Relaxed surfaces of Tl2GaCl9 (C2221)

Miller indices refer to the conventional cell with roughly a = 6.5 Å, b = 37.0 Å, c = 6.0 Å. A slab's termination, or an adsorbate's site, needn't be the most stable one. Unless it was free, the lattice is the bulk crystal's, which may come from another functional.

A (010) slab (18 Cl, 2 Ga and 4 Tl atoms), relaxed in r2SCAN+rVV10:
24
Lattice="5.928 0 0 0 6.406 0 0 0 30.8387" pbc="T T F"
Cl 3.292 1.728 7.147
Cl 5.6 4.678 7.147
Ga 4.446 3.203 8.122
Cl 5.824 2.167 9.658
Cl 3.068 4.239 9.658
Tl 4.446 3.203 11.624
Cl 2.971 1.103 11.738
Cl 5.921 5.303 11.738
Cl 5.922 2.094 13.513
Cl 2.97 4.312 13.513
Tl 4.446 0 13.646
Cl 2.964 1.207 15.419
Cl 0 5.199 15.419
Tl 1.482 0 17.193
Cl 0.006 2.094 17.326
Cl 2.958 4.312 17.326
Cl 2.957 1.103 19.101
Cl 0.007 5.303 19.101
Tl 1.482 3.203 19.215
Cl 0.104 2.167 21.181
Cl 2.86 4.239 21.181
Ga 1.482 3.203 22.717
Cl 2.636 1.728 23.691
Cl 0.328 4.678 23.691

A (010) slab (18 Cl, 2 Ga and 4 Tl atoms), relaxed in r2SCAN+rVV10:
24
Lattice="5.928 0 0 0 6.406 0 0 0 32.8552" pbc="T T F"
Cl 0.317 5.902 6.859
Tl 1.096 6.363 9.044
Cl 2.847 4.344 9.1
Cl 5.776 2.273 9.2
Cl 2.851 1.025 10.572
Tl 1.473 3.223 10.954
Cl 5.818 5.325 11.052
Cl 2.942 4.172 12.88
Cl 0.225 2.087 12.967
Ga 1.589 3.172 14.463
Cl 2.805 1.749 15.445
Cl 0.419 4.677 15.379
Cl 5.769 1.454 17.41
Cl 3.383 4.932 17.477
Ga 4.553 0.031 18.392
Cl 3.189 1.116 19.888
Cl 5.905 5.436 19.975
Cl 2.854 4.284 21.803
Tl 4.437 6.386 21.901
Cl 5.815 2.178 22.283
Cl 2.812 0.93 23.655
Tl 4.06 3.245 23.811
Cl 5.811 5.265 23.755
Cl 3.281 3.707 25.996

A (001) slab (72 Cl, 8 Ga and 16 Tl atoms), relaxed in r2SCAN+rVV10 with the first 30 atoms held:
96
Lattice="12.8119 0 0 3.203 18.4552 0 0 0 26.256" pbc="T T F"
Ga 6.406 11.179 11.646
Ga 12.812 11.179 11.646
Tl 6.406 14.668 11.646
Tl 12.812 14.668 11.646
Tl 3.203 16.683 11.646
Tl 9.609 16.683 11.646
Cl 7.879 10.236 12.834
Cl 14.285 10.236 12.834
Cl 5.358 12.705 13.022
Cl 11.764 12.705 13.022
Cl 5.197 0 13.128
Cl 11.603 0 13.128
Cl 2.093 1.901 13.134
Cl 8.499 1.901 13.134
Cl 5.301 3.678 13.134
Cl 11.707 3.678 13.134
Cl 8.504 14.777 13.122
Cl 14.91 14.777 13.122
Cl 5.296 16.555 13.122
Cl 11.702 16.555 13.122
Cl 2.155 5.75 13.234
Cl 8.561 5.75 13.234
Cl 4.676 8.219 13.422
Cl 11.082 8.219 13.422
Tl 6.406 1.772 14.61
Tl 12.812 1.772 14.61
Tl 3.203 3.787 14.61
Tl 9.609 3.787 14.61
Ga 3.203 7.276 14.61
Ga 9.609 7.276 14.61
Cl 8.454 1.808 7.023
Cl 5.252 3.601 7.068
Cl 11.635 3.564 7.206
Cl 8.506 5.739 7.204
Cl 8.435 18.265 7.18
Cl 1.928 2.047 7.335
Cl 2.238 5.801 7.303
Cl 4.684 8.376 7.337
Cl 11.257 7.971 7.537
Tl 6.246 1.521 8.501
Tl 9.415 3.652 8.492
Ga 9.631 7.165 8.621
Ga 3.287 7.411 8.593
Tl 3.348 3.909 8.7
Tl 12.893 2.154 9.045
Cl 8.19 8.318 9.656
Cl 1.772 8.403 9.686
Cl 7.35 3.456 9.971
Cl 10.421 5.537 10.041
Cl 4.378 5.951 9.993
Cl 1.123 0.012 10.058
Cl 10.669 1.79 10.086
Cl 4.329 14.83 10.143
Cl 13.953 16.515 10.133
Cl 4.214 2.015 10.177
Cl 10.738 14.79 10.159
Cl 7.526 16.512 10.152
Cl 10.802 18.448 10.2
Cl 1.204 4.036 10.297
Cl 7.434 12.695 10.263
Cl 13.852 12.696 10.27
Cl 4.927 10.204 10.492
Cl 11.335 10.209 10.487
Cl 8.13 8.247 15.766
Cl 1.726 8.251 15.766
Cl 4.24 5.762 15.989
Cl 10.64 5.758 15.991
Cl 10.814 14.419 15.958
Cl 1.194 0.008 16.057
Cl 4.344 1.942 16.123
Cl 10.73 1.942 16.104
Cl 7.531 3.624 16.114
Cl 1.129 3.666 16.097
Cl 13.824 16.441 16.079
Cl 7.217 12.92 16.216
Cl 7.467 16.666 16.171
Cl 10.732 18.443 16.198
Cl 13.989 12.504 16.266
Cl 4.148 15.001 16.287
Cl 4.985 10.14 16.602
Cl 11.375 10.06 16.564
Tl 9.691 16.301 17.211
Ga 6.428 11.291 17.636
Tl 12.959 14.547 17.556
Ga 12.892 11.045 17.662
Tl 6.213 14.806 17.766
Tl 3.044 16.937 17.756
Cl 8.055 10.485 18.718
Cl 14.283 10.072 18.919
Cl 11.538 16.409 18.921
Cl 11.847 12.656 18.954
Cl 11.639 0.192 19.078
Cl 5.306 12.719 19.055
Cl 8.434 14.892 19.05
Cl 14.862 14.857 19.189
Cl 5.251 16.65 19.234

A (021) slab (72 Cl, 8 Ga and 16 Tl atoms), relaxed in r2SCAN+rVV10 with the first 34 atoms held:
96
Lattice="12.8119 0 0 3.203 19.3839 0 0 0 25.6879" pbc="T T F"
Ga 3.203 6.475 10.836
Ga 9.609 6.475 10.836
Tl 3.203 16.337 10.891
Tl 9.609 16.337 10.891
Cl 5.358 12.129 10.985
Cl 11.764 12.129 10.985
Cl 1.105 2.597 11.141
Cl 7.511 2.597 11.141
Cl 4.251 4.6 11.68
Cl 10.657 4.6 11.68
Cl 8.504 14.071 11.713
Cl 14.91 14.071 11.713
Cl 1.73 7.009 12.255
Cl 8.136 7.009 12.255
Cl 5.296 15.763 12.257
Cl 11.702 15.763 12.257
Cl 8.4 17.571 12.844
Cl 14.806 17.571 12.844
Cl 4.933 8.749 13.433
Cl 11.339 8.749 13.433
Cl 5.296 19.379 13.431
Cl 11.702 19.379 13.431
Cl 5.301 1.687 13.974
Cl 11.707 1.687 13.974
Cl 7.454 11.158 14.008
Cl 13.86 11.158 14.008
Cl 4.308 13.161 14.547
Cl 10.713 13.161 14.547
Cl 2.155 3.629 14.703
Cl 8.561 3.629 14.703
Tl 3.203 18.805 14.797
Tl 9.609 18.805 14.797
Ga 6.406 9.283 14.852
Ga 12.812 9.283 14.852
Cl 8.545 19.236 7.166
Cl 1.936 1.803 7.742
Cl 8.469 1.888 7.751
Cl 4.799 10.625 7.76
Cl 11.209 10.614 7.766
Cl 5.262 3.473 8.25
Cl 11.604 3.383 8.251
Cl 7.41 12.961 8.35
Cl 13.81 12.965 8.349
Cl 4.311 14.988 8.9
Cl 10.738 15.018 8.894
Tl 6.322 1.094 8.979
Cl 8.584 5.501 9.033
Cl 2.146 5.406 9.076
Ga 6.309 11.103 9.16
Ga 12.719 11.101 9.162
Tl 12.821 1.316 9.276
Cl 7.532 16.637 9.412
Cl 13.95 16.64 9.396
Tl 3.257 3.145 9.737
Tl 9.51 3.165 9.763
Cl 7.788 9.75 9.837
Cl 14.206 9.76 9.843
Cl 4.334 18.429 9.758
Cl 4.657 7.751 9.994
Cl 11.099 7.757 10.056
Cl 10.821 18.506 10.151
Tl 6.407 14.426 10.267
Tl 12.812 14.425 10.273
Cl 10.689 0.774 10.433
Cl 4.283 0.959 10.635
Cl 13.892 14.798 15.052
Cl 7.485 14.986 15.258
Tl 3.203 1.334 15.414
Tl 9.611 1.332 15.421
Cl 4.416 16.637 15.538
Cl 7.895 8.002 15.634
Cl 1.456 8.008 15.692
Cl 11.003 5.999 15.844
Cl 4.586 6.007 15.85
Tl 6.307 12.592 15.926
Cl 10.741 16.712 15.926
Tl 12.866 12.613 15.95
Cl 7.544 18.503 16.293
Cl 13.939 18.505 16.276
Tl 9.618 14.443 16.412
Ga 3.107 4.656 16.53
Ga 9.515 4.657 16.524
Cl 11.756 10.351 16.614
Cl 5.378 10.257 16.653
Tl 3.12 14.664 16.707
Cl 1.13 0.741 16.794
Cl 7.514 0.769 16.788
Cl 4.204 2.794 17.337
Cl 10.609 2.796 17.341
Cl 2.058 12.286 17.439
Cl 8.401 12.372 17.435
Cl 1.595 5.132 17.927
Cl 8.008 5.146 17.923
Cl 5.265 13.868 17.938
Cl 11.544 13.956 17.946
Cl 14.951 15.906 18.521

A (100) slab (72 Cl, 8 Ga and 16 Tl atoms), relaxed in r2SCAN+rVV10 with the first 30 atoms held:
96
Lattice="5.928 0 0 0 36.9103 0 0 0 26.9542" pbc="T T F"
Tl 4.446 1.772 11.876
Ga 1.482 11.179 11.876
Tl 1.482 14.668 11.876
Tl 4.446 22.243 11.876
Ga 4.446 25.732 11.876
Tl 1.482 35.138 11.876
Cl 2.858 12.705 12.924
Cl 3.07 24.205 12.924
Cl 2.97 3.678 12.98
Cl 2.958 16.555 12.985
Cl 2.97 20.356 12.985
Cl 2.958 33.233 12.98
Cl 2.964 0 13.085
Cl 0.294 10.236 13.348
Cl 5.634 26.675 13.348
Cl 3.258 8.219 13.606
Cl 2.67 28.691 13.606
Cl 0 18.455 13.87
Cl 5.922 1.901 13.969
Cl 5.822 5.75 14.03
Cl 0.006 14.777 13.974
Cl 5.922 22.133 13.974
Cl 0.106 31.161 14.03
Cl 0.006 35.01 13.969
Tl 4.446 3.787 15.079
Ga 4.446 7.276 15.079
Tl 1.482 16.683 15.079
Tl 4.446 20.227 15.079
Ga 1.482 29.634 15.079
Tl 1.482 33.123 15.079
Cl 2.627 16.185 6.56
Cl 3.301 20.725 6.56
Cl 5.478 2.188 6.889
Cl 0.45 34.722 6.889
Cl 0.03 5.824 7.507
Cl 3.576 8.504 7.456
Cl 0 18.455 7.477
Cl 2.352 28.406 7.456
Cl 5.898 31.087 7.507
Tl 4.818 3.651 8.618
Tl 1.632 16.763 8.628
Tl 4.296 20.147 8.628
Tl 1.11 33.26 8.618
Ga 4.605 7.168 8.727
Ga 1.323 29.742 8.727
Cl 3.116 5.441 9.273
Cl 2.812 31.47 9.273
Cl 3.084 1.894 9.737
Cl 2.844 35.017 9.737
Cl 2.942 14.694 9.813
Cl 2.986 22.216 9.813
Cl 2.964 18.455 10.038
Cl 2.637 10.189 10.412
Cl 3.291 26.722 10.412
Cl 5.598 7.727 10.508
Cl 0.005 16.454 10.535
Cl 5.923 20.456 10.535
Cl 0.33 29.183 10.508
Cl 0 0 10.659
Cl 0.099 3.688 10.827
Cl 5.829 33.222 10.827
Cl 0.082 12.695 10.857
Cl 5.846 24.216 10.857
Cl 3.046 5.76 16.097
Cl 3.063 14.767 16.127
Cl 2.865 22.143 16.127
Cl 2.882 31.15 16.097
Cl 2.964 18.455 16.295
Cl 2.969 2.001 16.42
Cl 2.634 10.728 16.446
Cl 3.294 26.182 16.446
Cl 2.959 34.909 16.42
Cl 5.601 8.266 16.542
Cl 0.327 28.644 16.542
Cl 0 0 16.916
Cl 5.906 3.761 17.141
Cl 0.022 33.15 17.141
Cl 0.12 16.562 17.217
Cl 5.808 20.349 17.217
Cl 0.152 13.015 17.681
Cl 5.776 23.896 17.681
Ga 1.641 11.287 18.227
Ga 4.287 25.623 18.227
Tl 4.596 1.692 18.326
Tl 1.854 14.804 18.337
Tl 4.074 22.106 18.337
Tl 1.332 35.218 18.326
Cl 2.994 12.632 19.447
Cl 2.934 24.279 19.447
Cl 2.964 0 19.477
Cl 0.612 9.951 19.498
Cl 5.316 26.959 19.498
Cl 2.514 16.267 20.065
Cl 3.414 20.643 20.065
Cl 5.591 2.27 20.394
Cl 0.337 34.64 20.394

A (110) slab (36 Cl, 4 Ga and 8 Tl atoms), relaxed in r2SCAN+rVV10 with the first 21 atoms held:
48
Lattice="5.928 0 0 0 18.7311 0 0 0 29.1114" pbc="T T F"
Cl 0.006 0.676 11.975
Tl 4.446 6.47 12.096
Cl 2.67 13.119 12.698
Cl 0.106 15.625 12.694
Cl 3.07 8.583 12.793
Cl 5.634 11.089 12.789
Tl 1.482 17.738 13.391
Cl 2.97 4.801 13.512
Ga 1.482 14.3 13.988
Cl 2.958 1.056 14.162
Cl 5.922 6.721 14.182
Cl 0 3.079 14.708
Cl 2.858 15.984 14.759
Cl 0.006 18.205 15.44
Tl 4.446 5.032 15.596
Cl 0.294 13.623 15.6
Tl 1.482 1.54 16.202
Cl 3.258 11.68 16.199
Cl 2.97 7.099 16.359
Cl 5.822 9.32 17.039
Cl 2.964 3.493 17.09
Cl 3.168 4.104 7.115
Cl 2.4 18.356 7.936
Cl 5.722 1.939 8.469
Tl 4.171 3.889 9.247
Tl 1.494 0.573 9.908
Cl 3.299 10.675 9.9
Cl 2.933 6.137 10.087
Cl 5.828 8.247 10.748
Cl 2.873 2.476 10.954
Cl 5.873 4.497 11.029
Cl 2.912 17.475 11.331
Ga 4.433 9.912 11.511
Cl 0.025 5.539 17.575
Cl 3.075 18.575 17.572
Ga 4.485 11.09 17.806
Cl 0.121 1.785 18.331
Tl 4.437 7.614 18.369
Cl 2.742 14.669 18.568
Cl 5.765 12.324 18.939
Cl 3.179 9.837 19.168
Cl 0.201 17.078 19.39
Tl 1.864 0.26 19.737
Ga 1.721 15.504 20.224
Cl 4.225 6.651 20.519
Cl 2.467 1.99 21.221
Cl 3.042 17.058 21.202
Cl 0.718 14.374 21.697

A (010) slab (36 Cl, 4 Ga and 8 Tl atoms), relaxed in r2SCAN+rVV10 with the first 26 atoms held:
48
Lattice="5.928 0 0 0 6.406 0 0 0 49.2939" pbc="T T F"
Cl 2.964 1.209 15.419
Cl 0 5.197 15.419
Tl 1.482 0 17.191
Cl 0.006 2.093 17.32
Cl 2.958 4.313 17.32
Cl 2.958 1.105 19.097
Cl 0.006 5.301 19.097
Tl 1.482 3.203 19.207
Cl 0.106 2.155 21.169
Cl 2.858 4.251 21.169
Ga 1.482 3.203 22.696
Cl 2.67 1.73 23.639
Cl 0.294 4.676 23.639
Cl 5.634 1.473 25.655
Cl 3.258 4.933 25.655
Ga 4.446 0 26.598
Cl 3.07 1.048 28.125
Cl 5.822 5.358 28.125
Tl 4.446 0 30.087
Cl 5.922 2.098 30.197
Cl 2.97 4.308 30.197
Cl 2.97 1.11 31.974
Cl 5.922 5.296 31.974
Tl 4.446 3.203 32.103
Cl 0 1.994 33.875
Cl 2.964 4.412 33.875
Cl 3.292 1.728 7.147
Cl 5.6 4.678 7.147
Ga 4.446 3.203 8.122
Cl 5.824 2.167 9.658
Cl 3.068 4.239 9.658
Tl 4.446 3.203 11.624
Cl 2.971 1.103 11.738
Cl 5.921 5.303 11.738
Cl 5.922 2.094 13.513
Cl 2.97 4.312 13.513
Tl 4.446 0 13.646
Tl 1.482 3.203 35.648
Cl 2.958 1.109 35.781
Cl 0.006 5.297 35.781
Cl 0.007 2.1 37.556
Cl 2.957 4.306 37.556
Tl 1.482 0 37.67
Cl 2.86 1.036 39.636
Cl 0.104 5.37 39.636
Ga 1.482 0 41.172
Cl 0.328 1.475 42.146
Cl 2.636 4.931 42.146
